Relaxed surfaces of Y5Fe2Te2 (Cmcm)

Miller indices refer to the conventional cell with roughly a = 4.0 Å, b = 15.2 Å, c = 15.3 Å. A slab's termination, or an adsorbate's site, needn't be the most stable one. Unless it was free, the lattice is the bulk crystal's, which may come from another functional.

A (001) slab (8 Fe, 8 Te and 20 Y atoms), relaxed in r2SCAN:
36
Lattice="4.0142 0 0 0 15.1983 0 0 0 29.3036" pbc="T T F"
Te 2.007 5.882 7.723
Te 0 13.481 7.723
Y 2.007 0.42 8.918
Y 0 8.019 8.918
Y 0 3.812 8.991
Y 2.007 11.412 8.991
Fe 0 1.424 10.811
Fe 2.007 2.688 10.842
Fe 2.007 9.023 10.811
Fe 0 10.287 10.842
Y 2.007 5.986 10.889
Y 0 13.586 10.889
Y 0 3.703 12.716
Y 2.007 11.302 12.716
Y 2.007 0.564 12.819
Y 0 8.163 12.819
Te 2.007 5.805 14.084
Te 0 13.404 14.084
Te 0 1.795 15.22
Te 2.007 9.394 15.22
Y 0 7.035 16.485
Y 2.007 14.634 16.485
Y 2.007 3.896 16.587
Y 0 11.495 16.587
Y 0 1.613 18.414
Y 2.007 9.212 18.414
Fe 0 4.911 18.462
Fe 2.007 6.175 18.493
Fe 2.007 12.51 18.462
Fe 0 13.774 18.493
Y 2.007 3.787 20.312
Y 0 11.386 20.312
Y 0 7.179 20.385
Y 2.007 14.778 20.385
Te 0 1.717 21.581
Te 2.007 9.317 21.581

A (010) slab (8 Fe, 8 Te and 20 Y atoms), relaxed in r2SCAN:
36
Lattice="4.0142 0 0 0 15.1794 0 0 0 29.4255" pbc="T T F"
Y 2.007 1.844 7.92
Y 2.007 5.746 7.92
Fe 0 3.795 8.682
Te 0 8.155 8.766
Te 0 14.614 8.766
Y 0 11.385 8.902
Fe 2.007 3.795 9.906
Y 0 1.89 10.907
Y 0 5.7 10.907
Y 2.007 9.439 10.92
Y 2.007 13.33 10.92
Fe 0 11.385 11.893
Te 2.007 0.582 12.954
Te 2.007 7.007 12.954
Y 2.007 3.795 13.164
Fe 2.007 11.385 13.166
Y 0 9.424 14.102
Y 0 13.345 14.102
Y 0 1.834 15.324
Y 0 5.755 15.324
Fe 2.007 3.795 16.259
Y 2.007 11.385 16.261
Te 2.007 8.172 16.471
Te 2.007 14.597 16.471
Fe 0 3.795 17.532
Y 2.007 1.849 18.505
Y 2.007 5.741 18.505
Y 0 9.48 18.519
Y 0 13.289 18.519
Fe 2.007 11.385 19.52
Y 0 3.795 20.524
Te 0 0.566 20.659
Te 0 7.024 20.659
Fe 0 11.385 20.744
Y 2.007 9.433 21.505
Y 2.007 13.336 21.505

A (021) slab (16 Fe, 16 Te and 40 Y atoms), relaxed in r2SCAN:
72
Lattice="4.0142 0 0 0 33.9507 0 0 0 28.3944" pbc="T T F"
Y 0 2.626 7.848
Y 2.007 19.601 7.848
Y 2.007 13.554 8.549
Y 0 30.529 8.549
Te 0 8.04 8.74
Te 2.007 25.015 8.74
Y 2.007 5.561 8.838
Y 0 22.537 8.838
Te 2.007 16.684 8.895
Te 0 33.659 8.895
Y 2.007 10.193 9.88
Y 0 27.168 9.88
Fe 0 12.433 10.168
Fe 2.007 29.408 10.168
Fe 0 4.005 10.33
Fe 2.007 20.98 10.33
Y 2.007 1.83 10.508
Y 0 18.806 10.508
Y 0 15.156 11.114
Y 2.007 32.132 11.114
Fe 2.007 12.957 11.258
Fe 0 29.932 11.258
Fe 2.007 4.596 11.446
Fe 0 21.571 11.446
Y 0 6.745 11.619
Y 2.007 23.72 11.619
Te 0 0.276 12.701
Te 2.007 17.251 12.701
Te 2.007 8.89 12.817
Y 0 11.502 12.831
Te 0 25.865 12.817
Y 2.007 28.477 12.831
Y 0 3.385 13.231
Y 2.007 20.36 13.231
Y 2.007 14.277 13.91
Y 0 31.252 13.91
Y 2.007 6.1 14.484
Y 0 23.075 14.484
Y 2.007 0.017 15.163
Y 0 16.992 15.163
Y 0 8.875 15.563
Te 2.007 11.487 15.577
Y 2.007 25.851 15.563
Te 0 28.463 15.577
Te 2.007 3.126 15.693
Te 0 20.101 15.693
Y 0 13.633 16.775
Y 2.007 30.608 16.775
Fe 2.007 15.782 16.948
Fe 0 32.757 16.948
Fe 2.007 7.421 17.137
Fe 0 24.396 17.137
Y 0 5.221 17.28
Y 2.007 22.196 17.28
Y 0 1.572 17.886
Y 2.007 18.547 17.886
Fe 0 16.372 18.064
Fe 2.007 33.348 18.064
Fe 0 7.944 18.227
Fe 2.007 24.92 18.227
Y 2.007 10.184 18.514
Y 0 27.16 18.514
Te 2.007 3.694 19.499
Te 0 20.669 19.499
Y 2.007 14.816 19.556
Y 0 31.791 19.556
Te 0 12.338 19.654
Te 2.007 29.313 19.654
Y 2.007 6.823 19.845
Y 0 23.799 19.845
Y 2.007 0.776 20.547
Y 0 17.751 20.547
